Relaxed surfaces of Co5Si (Pmmn)

Miller indices refer to the conventional cell with roughly a = 3.5 Å, b = 7.4 Å, c = 4.9 Å. A slab's termination, or an adsorbate's site, needn't be the most stable one. Unless it was free, the lattice is the bulk crystal's, which may come from another functional.

A (130) slab (60 Co and 12 Si atoms, net moment 99.9 μB), relaxed in r2SCAN:
72
Lattice="4.9328 0 0 0 12.9927 0 0 0 24.1745" pbc="T T F"
Si 1.827 2.605 6.941
Si 3.105 9.102 6.941
Co 4.301 2.517 7.006
Co 0.632 9.013 7.006
Co 0.64 0.397 7.121
Co 3.051 0.424 7.071
Co 0.591 4.735 7.136
Co 3.076 4.704 7.149
Co 1.882 6.92 7.071
Co 4.293 6.893 7.121
Co 1.857 11.2 7.149
Co 4.342 11.231 7.136
Co 3.066 1.869 9.019
Co 0.679 6.165 9.041
Co 1.866 8.366 9.019
Co 4.254 12.662 9.041
Co 0.582 1.87 9.05
Co 1.828 3.982 9.097
Co 4.34 3.986 9.076
Si 3.111 6.163 9.066
Co 4.351 8.367 9.05
Co 0.593 10.483 9.076
Co 3.105 10.478 9.097
Si 1.822 12.66 9.066
Co 4.338 1.082 11.045
Co 0.595 7.579 11.045
Co 1.861 1.085 11.061
Co 0.651 3.242 11.113
Si 3.116 3.24 11.078
Co 1.862 5.417 11.09
Co 4.347 5.414 11.075
Co 3.072 7.581 11.061
Si 1.817 9.736 11.078
Co 4.282 9.739 11.113
Co 0.585 11.911 11.075
Co 3.071 11.913 11.09
Co 0.651 0.331 13.062
Si 3.116 0.333 13.096
Co 1.861 2.488 13.113
Co 4.338 2.49 13.129
Co 0.585 4.655 13.099
Co 3.071 4.653 13.084
Si 1.817 6.83 13.096
Co 4.282 6.827 13.062
Co 0.595 8.987 13.129
Co 3.072 8.984 13.113
Co 1.862 11.149 13.084
Co 4.347 11.151 13.099
Co 0.582 1.703 15.124
Si 1.822 3.906 15.108
Co 4.254 3.904 15.134
Co 0.593 6.083 15.098
Co 3.105 6.088 15.078
Co 4.351 8.199 15.124
Co 0.679 10.4 15.134
Si 3.111 10.402 15.108
Co 1.828 12.584 15.078
Co 4.34 12.579 15.098
Co 3.066 1.704 15.155
Co 1.866 8.2 15.155
Co 4.342 5.334 17.038
Co 1.857 5.365 17.026
Co 0.591 11.831 17.038
Co 3.076 11.862 17.026
Co 3.051 3.149 17.103
Co 0.64 3.176 17.054
Co 1.882 9.645 17.103
Co 4.293 9.672 17.054
Si 1.827 0.968 17.233
Co 4.301 1.056 17.168
Si 3.105 7.464 17.233
Co 0.632 7.552 17.168

A (102) slab (60 Co and 12 Si atoms, net moment 100.3 μB), relaxed in r2SCAN:
72
Lattice="7.4064 0 0 0 8.6591 0 0 0 24.2363" pbc="T T F"
Si 5.555 1.054 6.994
Si 1.852 7.568 7.034
Co 0.615 1.062 7.101
Co 3.088 1.062 7.101
Co 1.852 3.206 7.131
Co 4.318 3.242 7.123
Co 6.791 3.242 7.123
Co 0.625 5.416 7.133
Co 3.079 5.416 7.133
Co 5.555 5.432 7.139
Co 4.316 7.585 7.106
Co 6.794 7.585 7.106
Si 1.852 1.79 9.058
Co 4.331 1.793 9.078
Co 6.779 1.793 9.078
Co 0.615 3.984 9.063
Co 3.088 3.984 9.063
Si 5.555 3.972 9.062
Co 1.852 6.124 9.12
Co 4.301 6.161 9.072
Co 6.809 6.161 9.072
Co 0.61 8.283 9.131
Co 3.093 8.283 9.131
Co 5.555 8.328 9.056
Co 1.852 0.375 11.15
Co 4.314 0.401 11.11
Co 6.796 0.401 11.11
Co 0.61 2.535 11.112
Co 3.093 2.535 11.112
Co 5.555 2.576 11.087
Si 1.852 4.693 11.105
Co 4.321 4.709 11.092
Co 6.788 4.709 11.092
Co 0.622 6.876 11.129
Co 3.081 6.876 11.129
Si 5.555 6.891 11.063
Co 0.618 1.14 13.145
Co 3.085 1.14 13.145
Si 5.555 1.156 13.131
Co 1.852 3.273 13.15
Co 4.314 3.314 13.125
Co 6.796 3.314 13.125
Co 0.611 5.448 13.126
Co 3.092 5.448 13.126
Co 5.555 5.474 13.087
Co 4.325 7.632 13.108
Co 6.785 7.632 13.108
Si 1.852 7.618 13.173
Co 4.313 6.225 15.105
Co 6.797 6.225 15.105
Co 5.555 8.384 15.117
Si 1.852 1.877 15.174
Co 4.318 1.865 15.173
Co 6.792 1.865 15.173
Co 0.628 4.056 15.159
Co 3.075 4.056 15.159
Si 5.555 4.059 15.179
Co 1.852 6.18 15.18
Co 0.598 8.347 15.164
Co 3.105 8.347 15.164
Co 1.852 0.417 17.097
Co 4.328 0.433 17.104
Co 6.782 0.433 17.104
Co 0.615 2.607 17.114
Co 3.088 2.607 17.114
Co 5.555 2.643 17.106
Co 4.318 4.787 17.135
Co 6.791 4.787 17.135
Co 0.612 6.924 17.131
Co 3.091 6.924 17.131
Si 1.852 4.795 17.242
Si 5.555 6.94 17.202

A (001) slab (30 Co and 6 Si atoms, net moment 50.4 μB), relaxed in r2SCAN:
36
Lattice="3.5583 0 0 0 7.4064 0 0 0 27.606" pbc="T T F"
Co 0.89 0.607 7.147
Co 0.89 3.096 7.147
Si 0.89 5.555 7.22
Co 2.669 1.852 8.135
Co 2.669 4.329 8.278
Co 2.669 6.781 8.278
Co 0.89 0.611 9.452
Co 0.89 3.092 9.452
Co 0.89 5.555 9.622
Si 2.669 1.852 10.641
Co 2.669 4.312 10.729
Co 2.669 6.798 10.729
Co 0.89 0.61 11.937
Co 0.89 3.093 11.937
Si 0.89 5.555 12.022
Co 2.669 1.852 13.117
Co 2.669 4.31 13.22
Co 2.669 6.799 13.22
Co 0.89 0.607 14.386
Co 0.89 3.096 14.386
Co 0.89 5.555 14.489
Si 2.669 1.852 15.584
Co 2.669 4.314 15.669
Co 2.669 6.796 15.669
Co 0.89 0.609 16.877
Co 0.89 3.094 16.877
Si 0.89 5.555 16.965
Co 2.669 1.852 17.984
Co 2.669 4.314 18.154
Co 2.669 6.795 18.154
Co 0.89 0.626 19.328
Co 0.89 3.077 19.328
Co 0.89 5.555 19.471
Si 2.669 1.852 20.386
Co 2.669 4.311 20.459
Co 2.669 6.799 20.459

A (120) slab (50 Co and 10 Si atoms, net moment 83.7 μB), relaxed in r2SCAN with the first 24 atoms held:
60
Lattice="4.9328 0 0 0 10.2714 0 0 0 26.4267" pbc="T T F"
Si 1.811 9.553 10.859
Co 4.267 9.553 10.859
Co 0.589 7.425 11.282
Co 3.073 7.424 11.281
Co 1.86 5.312 11.719
Co 4.344 5.312 11.718
Co 0.666 3.184 12.142
Si 3.122 3.184 12.142
Co 1.86 1.056 12.564
Co 4.344 1.057 12.565
Co 0.589 9.215 13.001
Co 3.073 9.215 13.002
Si 1.811 7.087 13.425
Co 4.267 7.087 13.425
Co 0.589 4.96 13.848
Co 3.073 4.959 13.847
Co 1.86 2.847 14.285
Co 4.344 2.846 14.284
Co 0.666 0.719 14.707
Si 3.122 0.719 14.707
Co 1.86 8.862 15.13
Co 4.344 8.863 15.131
Co 0.589 6.749 15.567
Co 3.073 6.75 15.568
Si 3.101 7.896 7.084
Co 0.635 8.053 7.124
Co 1.846 5.934 7.532
Co 4.334 5.916 7.542
Co 0.617 3.839 7.988
Co 3.078 3.825 7.968
Si 1.862 1.725 8.207
Co 4.322 1.712 8.331
Co 3.096 9.859 8.566
Co 0.661 9.905 8.753
Co 1.863 7.77 9.184
Co 4.356 7.782 9.184
Co 0.644 5.626 9.596
Si 3.109 5.63 9.57
Co 1.85 3.51 10.032
Co 4.337 3.493 10.034
Co 0.584 1.429 10.436
Co 3.061 1.375 10.384
Si 1.835 4.621 15.977
Co 4.281 4.63 15.997
Co 0.614 2.484 16.428
Co 3.091 2.479 16.438
Co 1.852 0.4 16.792
Co 4.352 0.4 16.806
Co 0.655 8.537 17.239
Si 3.105 8.526 17.233
Co 4.305 6.406 17.737
Co 1.833 6.394 17.766
Co 0.621 4.309 18.065
Co 3.04 4.288 18.077
Co 4.323 2.271 18.542
Si 1.861 2.206 18.645
Co 0.633 0.115 18.836
Co 3.102 0.114 18.842
Co 4.337 8.33 19.235
Co 1.9 8.276 19.262
